Relaxed structures from a DFT study of interstitial vanadium inside the layer in free-standing monolayer 2H-MoTe2

They can include metastable forms and reference structures, such as a clean host or a free molecule. Learned potentials proposed many of the starting structures, and made any amorphous part.

A slab (Mo36Te72V, charge +2, net moment 1 μB), relaxed in r2SCAN+rVV10:
109
Lattice="21.2375 0 0 -10.6187 18.3922 0 0 0 20" pbc="T T F"
Te -1.765 5.285 8.106
Te 1.775 5.277 8.111
Te 6.995 14.245 8.15
Te -7.006 14.26 8.147
Te -5.172 17.292 8.101
Te 5.16 17.281 8.094
Te 7.077 2.027 8.203
Te 10.623 2.047 8.195
Te 14.174 2.025 8.203
Te 0.022 2.207 8.156
Te 5.304 5.101 8.207
Te 8.848 5.096 8.208
Te 12.397 5.095 8.208
Te 15.945 5.093 8.208
Te -3.561 8.206 8.209
Te 3.567 8.205 8.208
Te 7.093 8.157 8.188
Te 10.622 8.161 8.209
Te 14.15 8.157 8.19
Te 0.004 8.251 8.205
Te -5.317 11.231 8.211
Te 1.766 11.25 8.187
Te 5.315 11.222 8.207
Te 8.854 11.228 8.205
Te 12.39 11.229 8.199
Te -1.766 11.252 8.187
Te -3.508 14.277 8.207
Te -0.001 14.296 8.196
Te 3.502 14.269 8.206
Te 10.622 14.326 8.237
Te 8.731 17.248 8.205
Te -8.75 17.291 8.227
Te -1.741 17.366 8.2
Te 1.741 17.364 8.203
Te 3.474 1.999 8.304
Te 17.794 1.984 8.302
Mo 10.62 0.012 10
V 1.508 0.838 10
Mo 19.785 0.822 10
Mo 8.851 3.046 10
Mo 12.401 3.043 10
Mo 5.325 3.062 10
Mo 15.932 3.05 10
Mo -1.678 3.435 10
Mo 1.715 3.413 10
Mo -3.521 6.148 10
Mo 7.075 6.131 10
Mo 10.624 6.115 10
Mo 14.173 6.125 10
Mo 0.003 6.202 10
Mo 3.531 6.155 10
Mo -1.781 9.236 10
Mo 1.788 9.235 10
Mo 5.348 9.187 10
Mo 8.84 9.186 10
Mo 12.403 9.19 10
Mo 15.894 9.188 10
Mo -3.525 12.241 10
Mo 3.527 12.233 10
Mo 10.627 12.241 10
Mo 0.001 12.259 10
Mo 7.083 12.27 10
Mo 14.146 12.278 10
Mo -8.7 15.205 10
Mo 8.698 15.188 10
Mo -5.288 15.305 10
Mo -1.751 15.323 10
Mo 1.751 15.319 10
Mo 5.28 15.304 10
Mo 6.786 18.123 10
Mo -6.799 18.165 10
Mo -3.519 18.36 10
Mo 3.532 18.36 10
Te 3.474 1.999 11.696
Te 17.794 1.984 11.698
Te 7.077 2.027 11.797
Te 10.623 2.048 11.805
Te 14.174 2.026 11.797
Te 0.022 2.207 11.844
Te 5.304 5.101 11.794
Te 8.848 5.096 11.792
Te 12.397 5.095 11.792
Te 15.945 5.093 11.792
Te -3.561 8.206 11.791
Te 3.567 8.205 11.793
Te 7.093 8.157 11.812
Te 10.622 8.161 11.791
Te 14.15 8.157 11.81
Te 0.004 8.251 11.795
Te -5.317 11.231 11.789
Te 1.766 11.25 11.814
Te 5.315 11.222 11.793
Te 8.854 11.227 11.796
Te 12.39 11.229 11.801
Te -1.766 11.252 11.813
Te -3.508 14.278 11.794
Te -0.001 14.296 11.804
Te 3.503 14.269 11.794
Te 10.622 14.326 11.763
Te 8.731 17.248 11.795
Te -8.75 17.291 11.773
Te -1.741 17.366 11.801
Te 1.741 17.365 11.797
Te -1.765 5.285 11.894
Te 1.774 5.277 11.89
Te 6.995 14.245 11.851
Te -7.006 14.26 11.853
Te -5.172 17.292 11.899
Te 5.16 17.281 11.906

A slab (Mo36Te72V, charge +2, net moment 1 μB), relaxed in r2SCAN+rVV10:
109
Lattice="21.2375 0 0 -10.6187 18.3922 0 0 0 20" pbc="T T F"
Te -1.767 5.262 8.076
Te -8.716 17.296 8.077
Te 5.183 17.297 8.078
Te 3.563 2.032 8.199
Te 7.092 2.05 8.188
Te 10.613 2.05 8.189
Te 14.142 2.032 8.2
Te 1.772 5.134 8.199
Te 5.315 5.111 8.204
Te 8.852 5.112 8.19
Te 12.389 5.111 8.205
Te 15.931 5.134 8.199
Te -3.554 8.209 8.204
Te 0.018 8.209 8.203
Te 3.551 8.181 8.188
Te 7.084 8.174 8.191
Te 10.619 8.174 8.191
Te 14.151 8.181 8.188
Te -5.303 11.245 8.184
Te -1.768 11.25 8.189
Te 1.768 11.244 8.185
Te 5.312 11.23 8.19
Te 8.851 11.238 8.207
Te 12.39 11.23 8.189
Te -7.058 14.277 8.206
Te -3.531 14.303 8.189
Te -0.003 14.303 8.189
Te 3.523 14.276 8.206
Te 7.061 14.295 8.202
Te 10.64 14.295 8.201
Te -5.271 17.369 8.204
Te -1.766 17.366 8.185
Te 1.738 17.369 8.206
Te 0.029 2.06 8.255
Te 17.676 2.06 8.257
Te 8.852 17.343 8.257
Mo 7.112 0.012 9.993
Mo 10.592 0.012 9.993
V 19.471 1.024 10.006
Mo 1.837 3.103 9.999
Mo 5.324 3.054 9.994
Mo 8.852 3.07 9.992
Mo 12.381 3.052 9.995
Mo 15.867 3.105 10
Mo -1.766 3.447 10.002
Mo 3.537 6.148 9.994
Mo 7.091 6.136 9.992
Mo 10.612 6.137 9.992
Mo 14.167 6.149 9.994
Mo -3.514 6.153 9.996
Mo -0.021 6.154 9.996
Mo -1.767 9.217 9.992
Mo 1.796 9.218 9.992
Mo 5.315 9.195 9.993
Mo 8.852 9.186 9.993
Mo 12.387 9.195 9.993
Mo 15.905 9.219 9.992
Mo 3.537 12.231 9.994
Mo 14.166 12.231 9.993
Mo -3.536 12.264 9.991
Mo 0 12.265 9.991
Mo 7.064 12.259 9.997
Mo 10.638 12.26 9.996
Mo -8.819 15.338 9.998
Mo -5.291 15.319 9.993
Mo -1.767 15.325 9.991
Mo 1.756 15.318 9.994
Mo 5.282 15.339 10
Mo 8.852 15.255 10.002
Mo -10.286 18.204 10.003
Mo 6.754 18.203 10.004
Mo -7.07 18.362 9.997
Mo 3.538 18.363 9.999
Te 0.032 2.062 11.75
Te 17.674 2.063 11.749
Te 3.567 2.033 11.794
Te 7.093 2.049 11.797
Te 10.611 2.05 11.798
Te 14.138 2.033 11.796
Te 1.774 5.137 11.794
Te 5.316 5.112 11.782
Te 8.852 5.112 11.794
Te 12.387 5.113 11.782
Te 15.93 5.138 11.795
Te -3.554 8.212 11.782
Te 0.018 8.212 11.783
Te 3.551 8.182 11.797
Te 7.084 8.173 11.794
Te 10.619 8.173 11.794
Te 14.151 8.183 11.797
Te -5.301 11.245 11.8
Te 1.765 11.244 11.799
Te 5.31 11.228 11.799
Te 8.851 11.235 11.784
Te 12.392 11.228 11.798
Te -1.768 11.251 11.793
Te -7.054 14.274 11.784
Te -3.529 14.302 11.794
Te -0.006 14.302 11.795
Te 3.519 14.274 11.785
Te 7.059 14.291 11.797
Te 10.643 14.291 11.798
Te 8.853 17.341 11.751
Te -5.267 17.368 11.784
Te -1.767 17.364 11.799
Te 1.734 17.368 11.785
Te -1.767 5.268 11.92
Te -8.711 17.294 11.922
Te 5.178 17.294 11.924

A slab (Mo36Te72V, net moment 1 μB), relaxed in r2SCAN+rVV10:
109
Lattice="21.2375 0 0 -10.6187 18.3922 0 0 0 20" pbc="T T F"
Te -1.767 5.277 8.083
Te -8.702 17.289 8.084
Te 5.17 17.29 8.084
Te 3.563 2.027 8.207
Te 7.093 2.047 8.199
Te 10.611 2.047 8.198
Te 14.141 2.028 8.207
Te 1.767 5.138 8.207
Te 5.31 5.109 8.214
Te 8.852 5.115 8.202
Te 12.395 5.109 8.214
Te 15.936 5.138 8.206
Te -3.548 8.219 8.208
Te 0.015 8.22 8.207
Te 3.55 8.184 8.199
Te 7.085 8.175 8.202
Te 10.619 8.175 8.201
Te 14.154 8.185 8.198
Te -5.3 11.246 8.194
Te 1.767 11.246 8.194
Te 5.309 11.232 8.199
Te 8.852 11.245 8.215
Te 12.395 11.232 8.199
Te -1.767 11.257 8.196
Te -7.045 14.276 8.209
Te -3.524 14.3 8.196
Te -0.009 14.3 8.195
Te 3.512 14.276 8.209
Te 7.057 14.299 8.208
Te 10.648 14.298 8.207
Te -5.263 17.36 8.208
Te -1.766 17.365 8.194
Te 1.731 17.361 8.209
Te 0.028 2.06 8.262
Te 17.676 2.061 8.263
Te 8.853 17.343 8.263
Mo 7.11 0.006 9.999
Mo 10.594 0.007 9.998
V 19.472 1.024 10.002
Mo 12.377 3.05 9.999
Mo 1.836 3.104 10
Mo 5.327 3.05 9.999
Mo 8.853 3.072 9.998
Mo 15.868 3.105 10
Mo -1.765 3.455 10.001
Mo 7.085 6.135 9.998
Mo 10.618 6.135 9.998
Mo -3.506 6.174 9.999
Mo -0.029 6.176 9.999
Mo 3.535 6.153 9.999
Mo 14.17 6.154 9.999
Mo -5.324 9.221 9.998
Mo -1.766 9.232 9.998
Mo 1.79 9.22 9.998
Mo 5.317 9.196 9.999
Mo 8.852 9.194 9.999
Mo 12.387 9.195 9.998
Mo -7.065 12.237 9.999
Mo 3.533 12.237 9.999
Mo -3.533 12.266 9.998
Mo -0.001 12.266 9.998
Mo 7.06 12.26 10
Mo 10.644 12.26 9.999
Mo -8.795 15.335 10
Mo -5.276 15.313 9.999
Mo -1.766 15.324 9.998
Mo 1.744 15.312 9.999
Mo 5.261 15.336 10
Mo 8.853 15.256 10.001
Mo -10.279 18.201 10.001
Mo 6.748 18.2 10.001
Mo -7.054 18.344 10
Mo 3.524 18.347 10
Te 0.029 2.06 11.74
Te 17.676 2.061 11.739
Te 8.853 17.343 11.739
Te 3.564 2.027 11.792
Te 7.094 2.047 11.798
Te 10.611 2.048 11.799
Te 14.14 2.028 11.792
Te 1.768 5.139 11.792
Te 5.31 5.109 11.783
Te 8.852 5.115 11.795
Te 12.394 5.11 11.783
Te 15.936 5.139 11.792
Te -3.548 8.22 11.788
Te 0.015 8.22 11.789
Te 3.55 8.185 11.798
Te 7.085 8.174 11.795
Te 10.619 8.174 11.795
Te 14.154 8.185 11.798
Te -5.299 11.246 11.803
Te 1.766 11.245 11.802
Te 5.309 11.231 11.799
Te 8.852 11.244 11.783
Te 12.396 11.231 11.799
Te -1.767 11.257 11.8
Te -7.044 14.275 11.789
Te -3.523 14.299 11.801
Te -0.009 14.3 11.801
Te 3.511 14.275 11.79
Te 7.056 14.298 11.793
Te 10.648 14.297 11.794
Te -5.262 17.36 11.79
Te -1.766 17.364 11.802
Te 1.73 17.361 11.789
Te -1.767 5.278 11.916
Te -8.7 17.289 11.917
Te 5.169 17.289 11.917

A slab (Mo36Te72V, net moment 1 μB), relaxed in r2SCAN+rVV10:
109
Lattice="21.2375 0 0 -10.6187 18.3922 0 0 0 20" pbc="T T F"
Te -1.769 5.292 8.113
Te 1.778 5.281 8.119
Te -5.175 17.291 8.109
Te 5.159 17.276 8.102
Te 7.073 2.026 8.208
Te 10.622 2.041 8.198
Te 14.176 2.024 8.209
Te 0.023 2.237 8.164
Te 5.3 5.099 8.206
Te 8.847 5.099 8.214
Te 12.398 5.097 8.216
Te 15.948 5.092 8.207
Te -3.561 8.212 8.212
Te 0.003 8.248 8.199
Te 3.564 8.209 8.208
Te 7.089 8.165 8.204
Te 10.621 8.164 8.198
Te 14.152 8.166 8.204
Te -5.307 11.235 8.189
Te -1.767 11.247 8.195
Te 1.764 11.244 8.195
Te 5.303 11.226 8.187
Te 8.847 11.231 8.216
Te 12.391 11.235 8.217
Te -7.038 14.289 8.218
Te -3.504 14.265 8.199
Te -0.004 14.287 8.19
Te 3.493 14.255 8.195
Te 7.023 14.271 8.22
Te 10.62 14.289 8.173
Te -8.787 17.316 8.219
Te 1.743 17.35 8.213
Te 8.765 17.267 8.203
Te -1.746 17.352 8.209
Te 3.474 1.983 8.31
Te 17.79 1.972 8.305
Mo 10.619 0.005 10
V 1.475 0.844 10
Mo 19.797 0.838 10
Mo 8.853 3.046 10
Mo 12.397 3.041 10
Mo 5.318 3.063 10
Mo 15.937 3.054 10
Mo -1.696 3.436 10
Mo 1.734 3.409 10
Mo 7.065 6.124 10
Mo 10.621 6.127 10
Mo 14.182 6.122 10
Mo -3.53 6.158 10
Mo 0.001 6.216 10
Mo 3.538 6.165 10
Mo -1.772 9.226 10
Mo 1.779 9.224 10
Mo 5.329 9.21 10
Mo 8.858 9.176 10
Mo 12.383 9.176 10
Mo 15.907 9.213 10
Mo -7.046 12.24 10
Mo -3.533 12.233 10
Mo 3.532 12.228 10
Mo 7.041 12.227 10
Mo -0.002 12.26 10
Mo 10.617 12.273 10
Mo 8.843 15.213 10
Mo 12.381 15.227 10
Mo -5.225 15.322 10
Mo -1.749 15.296 10
Mo 1.746 15.289 10
Mo 5.21 15.315 10
Mo -6.829 18.144 10
Mo 6.812 18.102 10
Mo -3.521 18.361 10
Mo 3.531 18.358 10
Te 3.474 1.983 11.691
Te 17.791 1.972 11.695
Te 7.074 2.026 11.792
Te 10.622 2.041 11.802
Te 14.176 2.024 11.792
Te 0.023 2.237 11.836
Te 5.3 5.099 11.794
Te 8.847 5.099 11.786
Te 12.397 5.097 11.784
Te 15.948 5.093 11.793
Te -3.561 8.212 11.788
Te 0.004 8.249 11.802
Te 3.564 8.209 11.792
Te 7.089 8.165 11.796
Te 10.62 8.164 11.802
Te 14.152 8.166 11.796
Te -5.307 11.235 11.811
Te -1.767 11.247 11.805
Te 1.764 11.244 11.804
Te 5.303 11.226 11.813
Te 8.847 11.231 11.784
Te 12.391 11.235 11.783
Te -7.038 14.289 11.782
Te -3.504 14.265 11.802
Te -0.004 14.287 11.81
Te 3.493 14.255 11.805
Te 7.022 14.271 11.78
Te 10.62 14.289 11.827
Te -8.787 17.316 11.781
Te 1.743 17.35 11.788
Te 8.765 17.267 11.797
Te -1.746 17.352 11.791
Te -1.769 5.292 11.887
Te 1.778 5.281 11.882
Te -5.175 17.291 11.892
Te 5.16 17.276 11.898

A slab (Mo36Te72V, net moment 3 μB), relaxed in r2SCAN+rVV10:
109
Lattice="21.2375 0 0 -10.6187 18.3922 0 0 0 20" pbc="T T F"
Te -1.771 5.284 8.115
Te 1.779 5.275 8.119
Te 6.969 14.242 8.148
Te -5.164 17.286 8.112
Te 5.151 17.273 8.105
Te 7.075 2.026 8.208
Te 10.622 2.046 8.201
Te 14.175 2.024 8.209
Te 0.021 2.231 8.166
Te 5.3 5.101 8.21
Te 8.847 5.103 8.212
Te 12.397 5.102 8.214
Te 15.948 5.094 8.211
Te -3.555 8.209 8.207
Te 0.005 8.244 8.204
Te 3.56 8.206 8.204
Te 7.09 8.166 8.198
Te 10.621 8.176 8.209
Te 14.152 8.167 8.199
Te -5.3 11.226 8.201
Te -1.761 11.244 8.189
Te 1.762 11.242 8.189
Te 5.299 11.217 8.2
Te 8.844 11.243 8.211
Te 12.395 11.247 8.211
Te -6.98 14.258 8.15
Te -3.491 14.266 8.203
Te -0.001 14.285 8.191
Te 3.487 14.258 8.202
Te -8.765 17.301 8.225
Te 8.741 17.254 8.203
Te -1.739 17.355 8.203
Te 1.737 17.354 8.206
Te 3.48 1.984 8.304
Te 17.785 1.97 8.302
Te 10.62 14.348 8.264
Mo 10.62 0.006 10
V 1.49 0.832 9.999
Mo 19.794 0.814 10
Mo 12.399 3.047 10
Mo 5.318 3.06 10
Mo 8.851 3.051 10
Mo 15.938 3.05 10
Mo -1.701 3.419 10
Mo 1.736 3.397 10
Mo 7.071 6.13 10
Mo 10.622 6.128 10
Mo 14.178 6.127 10
Mo -3.523 6.162 10
Mo 0.002 6.206 10
Mo 3.532 6.169 10
Mo -1.774 9.229 10
Mo 1.783 9.228 10
Mo 5.329 9.192 10
Mo 8.843 9.191 10
Mo 12.398 9.192 10
Mo 15.911 9.195 10
Mo -3.517 12.232 10
Mo 3.519 12.227 10
Mo 10.618 12.247 10
Mo -7.045 12.26 10
Mo 0.001 12.254 10
Mo 7.043 12.252 10
Mo -8.662 15.212 10
Mo 8.649 15.193 10
Mo -5.236 15.302 9.999
Mo -1.74 15.305 10
Mo 1.741 15.301 10
Mo 5.232 15.296 10
Mo 6.794 18.117 10
Mo -6.811 18.158 9.999
Mo -3.507 18.357 10
Mo 3.519 18.354 10
Te 3.48 1.983 11.695
Te 17.785 1.97 11.697
Te 10.621 14.348 11.736
Te 7.075 2.026 11.791
Te 10.622 2.046 11.799
Te 14.175 2.024 11.79
Te 0.021 2.231 11.833
Te 5.3 5.101 11.79
Te 8.847 5.103 11.787
Te 12.397 5.102 11.786
Te 15.948 5.094 11.789
Te -3.555 8.208 11.792
Te 0.004 8.243 11.796
Te 3.56 8.206 11.796
Te 7.09 8.166 11.802
Te 10.621 8.175 11.791
Te 14.153 8.166 11.8
Te -5.3 11.226 11.799
Te -1.761 11.244 11.81
Te 1.762 11.242 11.81
Te 5.299 11.217 11.8
Te 8.844 11.243 11.789
Te 12.396 11.247 11.789
Te -6.98 14.258 11.849
Te -3.491 14.266 11.797
Te -0.001 14.285 11.809
Te 3.486 14.258 11.798
Te -8.765 17.301 11.774
Te 8.741 17.254 11.796
Te -1.739 17.355 11.797
Te 1.737 17.354 11.794
Te -1.771 5.284 11.884
Te 1.779 5.275 11.88
Te 6.969 14.242 11.853
Te -5.164 17.287 11.886
Te 5.151 17.274 11.895

A slab (Mo36Te72V, net moment 3 μB), relaxed in r2SCAN+rVV10:
109
Lattice="21.2375 0 0 -10.6187 18.3922 0 0 0 20" pbc="T T F"
Te -1.762 5.287 8.085
Te 10.72 14.25 8.113
Te -8.723 17.276 8.09
Te 5.136 17.302 8.079
Te 3.548 2.021 8.213
Te 14.132 2.023 8.228
Te 7.077 2.052 8.198
Te 10.597 2.052 8.203
Te 17.686 2.09 8.236
Te 1.762 5.137 8.209
Te 5.302 5.112 8.216
Te 8.844 5.117 8.203
Te 12.39 5.113 8.212
Te 15.939 5.138 8.207
Te -3.543 8.222 8.209
Te 0.019 8.228 8.209
Te 3.551 8.188 8.193
Te 7.084 8.187 8.213
Te 10.62 8.171 8.201
Te 14.164 8.176 8.198
Te -5.292 11.241 8.193
Te 8.872 11.248 8.201
Te 12.407 11.215 8.212
Te -1.766 11.258 8.193
Te 1.774 11.254 8.208
Te 5.318 11.254 8.207
Te -7.032 14.274 8.216
Te -3.526 14.297 8.194
Te -0.023 14.304 8.204
Te 3.471 14.281 8.157
Te -5.275 17.361 8.206
Te -1.79 17.37 8.196
Te 1.689 17.357 8.192
Te 0.013 2.043 8.264
Te 7.061 14.345 8.284
Te 8.807 17.3 8.31
Mo 7.09 0.014 10
Mo 10.576 0.002 10
V 19.432 1.029 10
Mo 1.819 3.1 10
Mo 5.315 3.052 10
Mo 8.836 3.074 10
Mo 12.361 3.065 10
Mo 15.894 3.108 10
Mo -1.767 3.46 10
Mo 7.081 6.137 10
Mo 10.613 6.135 10
Mo 14.169 6.148 10
Mo -3.501 6.18 10
Mo -0.029 6.185 10
Mo 3.53 6.161 10
Mo -5.319 9.219 10
Mo -1.763 9.239 10
Mo 1.8 9.219 10
Mo 5.301 9.208 10
Mo 8.867 9.21 10
Mo 12.395 9.172 10
Mo -7.049 12.232 10
Mo 7.099 12.231 10
Mo -3.529 12.264 10
Mo -0.009 12.267 10
Mo 3.537 12.292 10
Mo 10.649 12.274 10
Mo 9.074 15.144 10
Mo -8.814 15.303 10
Mo -5.268 15.317 10
Mo -1.784 15.33 10
Mo 1.744 15.322 10
Mo 5.123 15.344 10
Mo -10.306 18.188 10
Mo -7.067 18.33 10
Mo 3.458 18.312 10
Mo 6.651 18.292 10
Te 0.012 2.043 11.736
Te 7.061 14.345 11.716
Te 8.807 17.3 11.69
Te 3.548 2.021 11.787
Te 14.132 2.023 11.772
Te 7.077 2.053 11.803
Te 10.598 2.052 11.797
Te 17.686 2.09 11.763
Te 1.762 5.137 11.791
Te 5.302 5.112 11.784
Te 8.844 5.117 11.797
Te 12.39 5.113 11.788
Te 15.939 5.138 11.793
Te -3.543 8.222 11.791
Te 0.019 8.228 11.791
Te 3.55 8.188 11.807
Te 7.084 8.187 11.787
Te 10.62 8.171 11.799
Te 14.164 8.176 11.802
Te -5.292 11.241 11.808
Te 8.872 11.248 11.799
Te 12.407 11.215 11.788
Te -1.766 11.258 11.807
Te 1.774 11.254 11.793
Te 5.318 11.254 11.794
Te -7.033 14.274 11.785
Te -3.526 14.297 11.807
Te -0.023 14.304 11.797
Te 3.471 14.281 11.843
Te -5.275 17.361 11.795
Te -1.789 17.37 11.804
Te 1.689 17.357 11.809
Te -1.762 5.287 11.915
Te 10.72 14.25 11.887
Te -8.723 17.276 11.909
Te 5.136 17.302 11.921

A slab (Mo36Te72V, charge +1), relaxed in r2SCAN+rVV10:
109
Lattice="21.2375 0 0 -10.6187 18.3922 0 0 0 20" pbc="T T F"
Te -1.764 5.265 8.081
Te -8.709 17.296 8.081
Te 5.183 17.298 8.081
Te 3.569 2.037 8.205
Te 14.141 2.036 8.204
Te 7.097 2.051 8.198
Te 10.612 2.051 8.197
Te 1.779 5.138 8.206
Te 5.319 5.114 8.211
Te 8.855 5.117 8.201
Te 12.392 5.114 8.213
Te 15.931 5.137 8.203
Te -3.548 8.21 8.212
Te 0.02 8.211 8.21
Te 3.555 8.186 8.199
Te 7.089 8.176 8.201
Te 10.62 8.176 8.2
Te 14.154 8.186 8.198
Te -5.299 11.245 8.194
Te 1.771 11.246 8.196
Te 5.312 11.232 8.197
Te 8.855 11.241 8.213
Te 12.397 11.231 8.198
Te -1.764 11.252 8.199
Te -7.051 14.279 8.211
Te -3.525 14.303 8.199
Te -0.004 14.303 8.197
Te 3.522 14.28 8.21
Te 7.064 14.295 8.206
Te 10.645 14.294 8.204
Te -5.267 17.37 8.209
Te -1.764 17.368 8.195
Te 1.74 17.369 8.211
Te 0.033 2.061 8.254
Te 17.678 2.062 8.257
Te 8.857 17.344 8.254
Mo 7.11 0.012 9.999
Mo 10.599 0.013 9.999
V 19.476 1.024 10.002
Mo 1.836 3.102 10
Mo 5.329 3.057 10
Mo 8.855 3.076 9.999
Mo 12.38 3.054 9.999
Mo 15.871 3.105 10
Mo -1.761 3.446 10
Mo 7.091 6.138 9.999
Mo 10.619 6.138 10
Mo -3.513 6.152 9.999
Mo -0.016 6.156 10
Mo 3.543 6.152 10
Mo 14.17 6.152 10
Mo -5.324 9.218 9.999
Mo -1.763 9.22 9.999
Mo 1.795 9.217 10
Mo 5.322 9.197 9.999
Mo 8.856 9.193 10
Mo 12.386 9.195 10
Mo -7.066 12.237 9.999
Mo 3.54 12.239 9.999
Mo -3.533 12.264 9.999
Mo 0.004 12.266 9.999
Mo 7.065 12.26 10
Mo 10.643 12.262 10
Mo -8.816 15.337 10
Mo -5.285 15.321 9.999
Mo -1.763 15.328 9.999
Mo 1.755 15.318 9.999
Mo 5.284 15.339 10
Mo 8.858 15.261 10
Mo -10.283 18.206 10
Mo 6.76 18.204 10.001
Mo -7.064 18.367 9.999
Mo 3.539 18.367 10
Te 0.033 2.061 11.747
Te 17.678 2.062 11.744
Te 8.857 17.344 11.747
Te 3.57 2.037 11.795
Te 14.141 2.036 11.795
Te 7.097 2.051 11.801
Te 10.612 2.051 11.802
Te 1.778 5.138 11.794
Te 5.319 5.114 11.788
Te 8.855 5.117 11.799
Te 12.392 5.114 11.786
Te 15.932 5.137 11.796
Te -3.548 8.209 11.787
Te 0.02 8.211 11.79
Te 3.555 8.186 11.801
Te 7.089 8.176 11.798
Te 10.62 8.176 11.8
Te 14.154 8.186 11.801
Te -5.299 11.245 11.805
Te 1.77 11.246 11.803
Te 5.312 11.231 11.802
Te 8.855 11.241 11.787
Te 12.397 11.231 11.801
Te -1.764 11.252 11.8
Te -7.051 14.279 11.788
Te -3.525 14.303 11.799
Te -0.004 14.303 11.801
Te 3.522 14.28 11.789
Te 7.063 14.295 11.794
Te 10.646 14.294 11.796
Te -5.267 17.37 11.789
Te -1.764 17.368 11.803
Te 1.739 17.369 11.787
Te -1.764 5.265 11.918
Te -8.708 17.296 11.919
Te 5.182 17.297 11.919

A slab (Mo36Te72V, charge +1), relaxed in HSE06:
109
Lattice="21.0747 0 0 -10.5374 18.2512 0 0 0 20" pbc="T T F"
Te -1.754 5.228 8.09
Te -8.644 17.16 8.09
Te 5.136 17.161 8.09
Te 3.541 2.019 8.212
Te 7.041 2.033 8.205
Te 10.526 2.033 8.204
Te 14.026 2.018 8.211
Te 1.762 5.099 8.213
Te 5.274 5.073 8.22
Te 8.783 5.076 8.207
Te 12.293 5.073 8.221
Te 15.805 5.099 8.211
Te -3.525 8.148 8.218
Te 0.017 8.148 8.218
Te 3.525 8.123 8.205
Te 7.031 8.11 8.208
Te 10.535 8.111 8.207
Te 14.042 8.123 8.205
Te 5.268 11.141 8.205
Te 12.299 11.141 8.205
Te -5.262 11.158 8.202
Te -1.754 11.165 8.207
Te 1.754 11.157 8.203
Te 8.784 11.152 8.221
Te -7 14.167 8.219
Te -3.501 14.192 8.207
Te -0.006 14.192 8.206
Te 3.492 14.166 8.218
Te 7.005 14.179 8.212
Te 10.561 14.179 8.211
Te -5.228 17.234 8.217
Te -1.754 17.233 8.203
Te 1.721 17.234 8.218
Te 0.032 2.045 8.263
Te 17.536 2.046 8.265
Te 8.784 17.205 8.265
Mo 7.053 0.009 10
Mo 10.513 0.01 10
V 19.322 1.016 10.001
Mo 5.287 3.029 10
Mo 12.28 3.028 9.999
Mo 1.824 3.081 10
Mo 8.784 3.051 10
Mo 15.742 3.082 9.999
Mo -1.752 3.419 10
Mo -3.492 6.108 10
Mo -0.016 6.11 10
Mo 3.51 6.105 10
Mo 7.033 6.088 10
Mo 10.534 6.089 9.999
Mo 14.058 6.106 9.999
Mo -1.753 9.149 10
Mo 1.778 9.145 10
Mo 5.278 9.123 10
Mo 8.784 9.12 10
Mo 12.288 9.123 9.999
Mo 15.788 9.147 10
Mo 3.509 12.142 10
Mo 14.059 12.141 10
Mo -3.509 12.169 10
Mo 0.001 12.17 10
Mo 7.006 12.163 10
Mo 10.56 12.164 10
Mo 8.784 15.133 10
Mo -8.75 15.214 10
Mo -5.247 15.201 10
Mo -1.753 15.209 10
Mo 1.739 15.199 10
Mo 5.241 15.215 10
Mo -10.209 18.066 10
Mo 6.703 18.065 10
Mo -7.011 18.224 10
Mo 3.504 18.225 10
Te 0.031 2.045 11.737
Te 17.536 2.047 11.736
Te 8.784 17.205 11.735
Te 3.541 2.018 11.787
Te 7.041 2.033 11.794
Te 10.526 2.033 11.795
Te 14.026 2.019 11.787
Te 1.762 5.099 11.788
Te 5.274 5.073 11.78
Te 8.784 5.076 11.791
Te 12.293 5.073 11.778
Te 15.804 5.099 11.788
Te -3.525 8.148 11.781
Te 0.017 8.148 11.783
Te 3.525 8.123 11.795
Te 7.032 8.11 11.792
Te 10.535 8.11 11.792
Te 14.042 8.123 11.794
Te 5.268 11.141 11.795
Te 12.299 11.141 11.795
Te -5.262 11.158 11.798
Te -1.754 11.165 11.793
Te 1.754 11.157 11.797
Te 8.784 11.151 11.779
Te -7 14.166 11.781
Te -3.502 14.192 11.793
Te -0.006 14.192 11.794
Te 3.492 14.166 11.782
Te 7.005 14.179 11.788
Te 10.562 14.179 11.789
Te -5.228 17.234 11.782
Te -1.754 17.233 11.797
Te 1.721 17.234 11.782
Te -1.754 5.228 11.91
Te -8.643 17.16 11.91
Te 5.136 17.161 11.91
